Relaxed structures from a DFT study of these cases:
- the reaction NH2* + tBuCOOH → O2CtBu* + NH3 (tBuCOOH = pivalic acid) on amorphous Si3N4 with 4.3 NH2 and 4.3 NH per nm²
- the reaction tBuCOOH → O2CtBu* + H* (by O-H scission, opening one of the surface's Si-N bonds; tBuCOOH = pivalic acid) on amorphous Si3N4 with 4.3 NH2 and 4.3 NH per nm²
- pivalic acid adsorbed on amorphous Si3N4 with 4.3 NH2 and 4.3 NH per nm²

They can include metastable forms and reference structures, such as a clean host or a free molecule. Learned potentials proposed many of the starting structures, and made any amorphous part.

A slab (C5H38N46O2Si31), relaxed in r2SCAN+rVV10 with the first 39 atoms held:
122
Lattice="10.7284 0 0 0.5929 10.8538 0 0 0 30" pbc="T T F"
H 2.188 4.547 6
H 5.754 2.33 6.18
H 10.494 4.26 6.169
H 3.997 7.335 6.398
H 6.981 8.052 6.418
H 3.483 2.948 6.589
H 6.258 10.457 6.727
H 5.228 4.858 6.786
Si 1.007 4.578 6.898
H 1.956 8.568 7.009
H 10.335 1.802 7.178
N 3.734 6.919 7.282
Si 5.192 1.868 7.478
N 3.711 2.662 7.536
N 8.811 6.255 7.483
H 2.967 10.382 7.474
N 5.474 0.144 7.553
H 8.732 0.884 7.606
H 11.187 8.916 7.608
N 0.959 6.191 7.706
Si 7.428 7.49 7.714
N 8.138 0.096 7.828
Si 4.791 5.75 7.882
Si 2.231 7.385 7.867
N 10.335 8.554 8.019
N 1.193 3.546 8.276
Si 10.277 6.88 8.401
N 3.258 10.443 8.433
Si 10.619 2.415 8.501
N 6.178 6.616 8.522
Si 6.696 0.455 8.708
N 6.376 2.136 8.84
Si 2.89 3.427 8.774
Si 9.291 9.658 8.783
Si 8.696 4.95 8.914
N 7.897 8.588 8.904
N 9.094 3.269 8.985
N 3.942 4.813 9.137
N 2.371 7.853 9.543
Si 2.227 0.798 9.611
N 0.516 1.121 9.603
Si 3.457 9.266 9.635
Si 7.501 3.031 9.84
N 9.792 5.982 9.783
N 7.271 4.746 9.888
N 3.069 2.257 9.992
N 4.969 8.677 9.97
Si 6.618 8.938 9.989
Si 6.384 6.188 10.204
N 9.725 10.441 10.34
N 7.131 10.535 10.325
Si 3.902 5.092 10.821
N 3.324 10.553 10.82
Si 10.561 0.204 11.026
Si 1.994 7.11 11.138
N 6.874 7.635 11.121
N 4.973 6.285 11.21
N 2.301 5.374 11.302
Si 10.041 5.763 11.435
N 7.816 2.463 11.458
Si 8.441 10.27 11.473
Si 3.668 2.464 11.603
N 4.661 3.797 11.576
Si 4.808 7.962 11.607
N 10.523 4.134 11.782
N 0.402 7.06 11.775
N 3.099 8.056 12.126
N 0.858 9.66 12.066
N 4.763 1.263 12.169
N 8.857 8.772 12.231
Si 4.356 10.731 12.238
N 10.527 1.395 12.306
Si 9.469 2.791 12.264
Si 1.436 4.285 12.391
Si 6.474 1.738 12.51
H 5.102 4.024 12.462
N 8.69 6.012 12.463
Si 7.82 7.458 12.533
N 2.254 2.758 12.582
Si 10.485 8.438 12.579
N 5.241 9.312 12.664
N 7.31 0.276 12.847
H 6.2 9.597 12.846
Si 2.267 9.354 13.004
H 8.493 5.265 13.119
N 2.402 0.059 13.315
Si 1.328 1.445 13.259
H 7.699 0.033 13.748
N 6.253 2.814 13.818
N 9.099 3.239 13.911
N 1.248 4.89 14.002
N 7.004 7.426 14.034
H 0.835 5.818 14.088
H 7.05 3.318 14.182
H 9.851 3.812 14.29
H 6.208 8.003 14.258
N 10.454 8.059 14.305
H 5.542 2.611 14.503
O 1.879 8.749 14.484
H 8.914 2.475 14.551
H 2.079 4.865 14.579
H 7.017 6.578 14.579
H 9.507 8.147 14.665
N 0.974 1.683 14.945
O 10.825 10.192 15.013
C 0.607 8.87 15.092
H 0.542 2.563 15.194
H 0.143 0.038 15.266
H 1.827 1.59 15.485
H 0.648 6.293 16.218
H 2.288 6.965 16.17
C 0.739 8.432 16.576
C 1.32 7.022 16.671
H 9.422 7.709 16.797
H 2.635 9.475 16.789
H 9.623 9.437 17.143
C 10.088 8.455 17.237
C 1.67 9.413 17.294
H 1.234 10.414 17.342
H 1.458 6.75 17.721
H 10.184 8.22 18.299
H 1.84 9.078 18.32
